Relaxed surfaces of AlCo2B2 (I41/amd)

Miller indices refer to the conventional cell with roughly a = 2.8 Å, c = 22.3 Å. A slab's termination, or an adsorbate's site, needn't be the most stable one. Unless it was free, the lattice is the bulk crystal's, which may come from another functional.

A (110) slab (8 Al, 16 B and 16 Co atoms), relaxed in RPBE:
40
Lattice="4.0879 0 0 -2.044 11.1392 0 0 0 21.1739" pbc="T T F"
Al -1.022 5.57 6.945
B 3.214 3.373 7.073
B -1.17 7.766 7.073
Co 1.097 3.979 7.243
Co 0.947 7.16 7.243
B 2.097 2.286 7.808
B -0.053 8.853 7.808
Al 2.044 0 7.982
Co 0.062 1.755 8.092
Co 1.982 9.384 8.092
B 1.106 3.288 9.068
Al 1.022 5.57 9.143
B 0.938 7.851 9.068
Co 3.147 3.966 9.189
Co -1.103 7.174 9.189
Al 0 0 9.991
Co 2.065 1.708 10.018
Co -0.021 9.431 10.018
B 0.014 2.296 10.051
B 2.03 8.844 10.051
B 3.052 3.274 11.123
B -1.008 7.865 11.123
Co 1.001 3.861 11.156
Al -1.022 5.57 11.182
Co 1.043 7.278 11.156
Al 2.044 0 12.031
Co -0.081 1.604 11.985
Co 2.125 9.535 11.985
B 1.96 2.282 12.106
B 0.084 8.858 12.106
Co 3.004 3.815 13.082
Co -0.96 7.325 13.082
Al 1.022 5.57 13.192
B 0.969 3.283 13.366
B 1.075 7.856 13.366
Co 1.969 1.591 13.931
Co 0.075 9.549 13.931
B -0.148 2.196 14.101
B 2.192 8.943 14.101
Al 0 0 14.229

A (110) slab with H added as an adsorbate (16 Al, 32 B, 32 Co and 1 H atoms), relaxed in RPBE with the first 40 atoms held:
81
Lattice="8.1759 0 0 -2.044 11.1392 0 0 0 21.1739" pbc="T T F"
Al -1.022 5.57 5.695
Al 3.066 5.57 5.695
B 3.214 3.373 5.823
B 7.302 3.373 5.823
B -1.17 7.766 5.823
B 2.918 7.766 5.823
Co 1.097 3.979 5.993
Co 5.185 3.979 5.993
Co 0.947 7.16 5.993
Co 5.035 7.16 5.993
B 2.097 2.286 6.558
B 6.185 2.286 6.558
B -0.053 8.853 6.558
B 4.035 8.853 6.558
Al 2.044 0 6.732
Al 6.132 0 6.732
Co 0.062 1.755 6.842
Co 4.15 1.755 6.842
Co 1.982 9.384 6.842
Co 6.07 9.384 6.842
B 1.106 3.288 7.818
B 5.194 3.288 7.818
B 0.938 7.851 7.818
B 5.026 7.851 7.818
Co 3.147 3.966 7.939
Co 7.235 3.966 7.939
Al 1.022 5.57 7.893
Al 5.11 5.57 7.893
Co -1.103 7.174 7.939
Co 2.985 7.174 7.939
Al 0 0 8.741
Al 4.088 0 8.741
Co 2.065 1.708 8.768
Co 6.153 1.708 8.768
B 0.014 2.296 8.801
B 4.102 2.296 8.801
B 2.03 8.844 8.801
B 6.118 8.844 8.801
Co -0.021 9.431 8.768
Co 4.067 9.431 8.768
B 3.056 3.273 9.872
B 7.14 3.268 9.877
Co 1 3.859 9.909
Co 5.094 3.855 9.914
Al 3.068 5.573 9.935
Al 7.151 5.567 9.935
Co 1.043 7.281 9.909
Co 5.126 7.285 9.914
B -1.012 7.866 9.872
B 3.08 7.871 9.877
Al 6.132 0 10.724
Co -0.081 1.599 10.744
Co 4.017 1.601 10.742
Co 2.125 9.541 10.744
Co 6.203 9.538 10.742
Al 2.044 0 10.761
B 1.964 2.282 10.854
B 6.051 2.269 10.864
B 0.08 8.857 10.854
B 4.169 8.87 10.864
Co 3.005 3.818 11.828
Co 7.09 3.798 11.84
Co -0.961 7.321 11.828
Co 3.13 7.342 11.84
Al 1.022 5.57 11.941
Al 5.11 5.57 11.942
B 0.977 3.295 12.113
B 5.064 3.264 12.125
B 1.067 7.844 12.113
B 5.156 7.875 12.125
Co 6.065 1.542 12.708
Co 1.97 1.601 12.686
Co 0.074 9.538 12.686
Co 4.155 9.597 12.708
B -0.128 2.197 12.849
B 2.172 8.942 12.849
Al 4.022 0.003 12.937
B 3.937 2.201 12.86
B 6.282 8.938 12.86
Al -1.978 11.136 12.937
H 6.132 0 13.511

A (110) slab with H added as an adsorbate (16 Al, 32 B, 32 Co and 1 H atoms), relaxed in RPBE with the first 40 atoms held:
81
Lattice="8.1759 0 0 -2.044 11.1392 0 0 0 21.1739" pbc="T T F"
Al -1.022 5.57 5.695
Al 3.066 5.57 5.695
B 3.214 3.373 5.823
B 7.302 3.373 5.823
B -1.17 7.766 5.823
B 2.918 7.766 5.823
Co 1.097 3.979 5.993
Co 5.185 3.979 5.993
Co 0.947 7.16 5.993
Co 5.035 7.16 5.993
B 2.097 2.286 6.558
B 6.185 2.286 6.558
B -0.053 8.853 6.558
B 4.035 8.853 6.558
Al 2.044 0 6.732
Al 6.132 0 6.732
Co 0.062 1.755 6.842
Co 4.15 1.755 6.842
Co 1.982 9.384 6.842
Co 6.07 9.384 6.842
B 1.106 3.288 7.818
B 5.194 3.288 7.818
B 0.938 7.851 7.818
B 5.026 7.851 7.818
Co 3.147 3.966 7.939
Co 7.235 3.966 7.939
Al 1.022 5.57 7.893
Al 5.11 5.57 7.893
Co -1.103 7.174 7.939
Co 2.985 7.174 7.939
Al 0 0 8.741
Al 4.088 0 8.741
Co 2.065 1.708 8.768
Co 6.153 1.708 8.768
B 0.014 2.296 8.801
B 4.102 2.296 8.801
B 2.03 8.844 8.801
B 6.118 8.844 8.801
Co -0.021 9.431 8.768
Co 4.067 9.431 8.768
B 3.053 3.277 9.87
B 7.14 3.279 9.869
Co 1.008 3.863 9.898
Co 5.089 3.862 9.897
Al 3.063 5.571 9.927
Al 7.153 5.565 9.914
Co 1.051 7.276 9.883
Co 5.113 7.284 9.88
B -1.009 7.863 9.865
B 3.077 7.866 9.874
Co -0.084 1.628 10.732
Co 4.013 1.62 10.737
Co 2.11 9.503 10.751
Co 6.243 9.483 10.836
Al 0.002 11.132 10.789
Al 4.08 11.136 10.771
B 1.96 2.281 10.852
B 6.047 2.287 10.853
B 0.081 8.834 10.876
B 4.179 8.851 10.859
Co 2.998 3.823 11.826
Co 7.085 3.832 11.825
Co -0.941 7.227 11.764
Co 3.133 7.325 11.836
Al 1.029 5.569 11.942
Al 5.105 5.572 11.931
B 0.965 3.287 12.1
B 5.047 3.283 12.102
B 1.081 7.834 12.091
B 5.184 7.86 12.114
Co 1.961 1.599 12.674
Co 6.047 1.598 12.676
Co 0.119 9.552 12.709
Co 4.146 9.555 12.677
Al 8.133 0.034 12.885
B -0.158 2.22 12.851
B 3.931 2.202 12.852
B 2.181 8.934 12.857
Al 4.085 0.004 12.975
B 6.249 8.899 12.967
H -1.139 8.91 13.962

A (110) slab with N added as an adsorbate (16 Al, 32 B, 32 Co and 1 N atoms), relaxed in RPBE with the first 40 atoms held:
81
Lattice="8.1759 0 0 -2.044 11.1392 0 0 0 21.1739" pbc="T T F"
Al -1.022 5.57 5.695
Al 3.066 5.57 5.695
B 3.214 3.373 5.823
B 7.302 3.373 5.823
B -1.17 7.766 5.823
B 2.918 7.766 5.823
Co 1.097 3.979 5.993
Co 5.185 3.979 5.993
Co 0.947 7.16 5.993
Co 5.035 7.16 5.993
B 2.097 2.286 6.558
B 6.185 2.286 6.558
B -0.053 8.853 6.558
B 4.035 8.853 6.558
Al 2.044 0 6.732
Al 6.132 0 6.732
Co 0.062 1.755 6.842
Co 4.15 1.755 6.842
Co 1.982 9.384 6.842
Co 6.07 9.384 6.842
B 1.106 3.288 7.818
B 5.194 3.288 7.818
B 0.938 7.851 7.818
B 5.026 7.851 7.818
Co 3.147 3.966 7.939
Co 7.235 3.966 7.939
Al 1.022 5.57 7.893
Al 5.11 5.57 7.893
Co -1.103 7.174 7.939
Co 2.985 7.174 7.939
Al 0 0 8.741
Al 4.088 0 8.741
Co 2.065 1.708 8.768
Co 6.153 1.708 8.768
B 0.014 2.296 8.801
B 4.102 2.296 8.801
B 2.03 8.844 8.801
B 6.118 8.844 8.801
Co -0.021 9.431 8.768
Co 4.067 9.431 8.768
B 3.06 3.282 9.864
B 7.153 3.266 9.876
Co 1.001 3.86 9.901
Co 5.105 3.858 9.897
Al 3.065 5.574 9.92
Al 7.153 5.565 9.911
Co 1.047 7.28 9.906
Co 5.13 7.287 9.896
B -1.009 7.875 9.865
B 3.072 7.871 9.875
Co -0.072 1.577 10.743
Co 4.021 1.62 10.733
Al 2.054 -0.001 10.801
B 1.969 2.289 10.843
Co 2.062 9.523 10.755
Co 6.222 9.536 10.757
Al 4.087 11.131 10.78
B 6.057 2.276 10.855
B 0.058 8.847 10.898
B 4.174 8.849 10.858
Co -0.964 7.236 11.749
Co 7.105 3.816 11.824
Co 3.013 3.85 11.808
Co 3.098 7.307 11.821
Al 1.016 5.573 11.935
Al 5.108 5.57 11.928
B 0.983 3.3 12.098
B 5.064 3.288 12.105
B 1.053 7.827 12.122
B 5.17 7.848 12.096
Co 4.096 9.566 12.649
Co 2.008 1.633 12.661
Co 6.074 1.595 12.679
Co 0.226 9.586 12.74
B 2.192 8.93 12.842
B -0.12 2.228 12.87
B 3.949 2.218 12.855
Al 4.133 0.025 12.988
Al 8.153 0.074 13.102
B 6.16 8.784 13.088
N -1.343 9.658 13.921

A (110) slab with N added as an adsorbate (16 Al, 32 B, 32 Co and 1 N atoms), relaxed in RPBE with the first 40 atoms held:
81
Lattice="8.1759 0 0 -2.044 11.1392 0 0 0 21.1739" pbc="T T F"
Al -1.022 5.57 5.695
Al 3.066 5.57 5.695
B 3.214 3.373 5.823
B 7.302 3.373 5.823
B -1.17 7.766 5.823
B 2.918 7.766 5.823
Co 1.097 3.979 5.993
Co 5.185 3.979 5.993
Co 0.947 7.16 5.993
Co 5.035 7.16 5.993
B 2.097 2.286 6.558
B 6.185 2.286 6.558
B -0.053 8.853 6.558
B 4.035 8.853 6.558
Al 2.044 0 6.732
Al 6.132 0 6.732
Co 0.062 1.755 6.842
Co 4.15 1.755 6.842
Co 1.982 9.384 6.842
Co 6.07 9.384 6.842
B 1.106 3.288 7.818
B 5.194 3.288 7.818
B 0.938 7.851 7.818
B 5.026 7.851 7.818
Co 3.147 3.966 7.939
Co 7.235 3.966 7.939
Al 1.022 5.57 7.893
Al 5.11 5.57 7.893
Co -1.103 7.174 7.939
Co 2.985 7.174 7.939
Al 0 0 8.741
Al 4.088 0 8.741
Co 2.065 1.708 8.768
Co 6.153 1.708 8.768
B 0.014 2.296 8.801
B 4.102 2.296 8.801
B 2.03 8.844 8.801
B 6.118 8.844 8.801
Co -0.021 9.431 8.768
Co 4.067 9.431 8.768
B 3.059 3.273 9.866
B 7.144 3.265 9.876
Co 1.012 3.855 9.881
Co 5.1 3.854 9.913
Al -1.011 5.566 9.925
Al 3.086 5.575 9.916
Co 1.048 7.274 9.889
Co 5.146 7.279 9.908
B -1.007 7.869 9.871
B 3.089 7.868 9.866
Co -0.088 1.611 10.738
Co 3.958 1.607 10.737
Co 2.126 9.526 10.736
Co 6.229 9.562 10.74
Al 2.046 0.008 10.832
Al 6.132 0.009 10.804
B 0.094 8.856 10.845
B 1.957 2.28 10.868
B 6.053 2.288 10.877
B 4.186 8.861 10.851
Co 7.125 3.836 11.836
Co 3.063 3.853 11.789
Co -0.936 7.303 11.814
Co 3.153 7.309 11.814
Al 1.048 5.574 11.928
Al 5.139 5.572 11.945
B 0.999 3.328 11.999
B 5.085 3.321 12.146
B 1.102 7.837 12.087
B 5.186 7.853 12.096
Co 5.924 1.574 12.675
Co 0.111 9.501 12.675
Co 4.156 9.531 12.681
Co 2.031 1.652 12.761
B 3.954 2.204 12.843
B 2.209 8.918 12.855
B 6.313 8.889 12.875
Al 2.041 11.111 12.999
B -0.1 2.409 13.072
Al 6.116 11.025 13.112
N 0.39 1.482 13.975
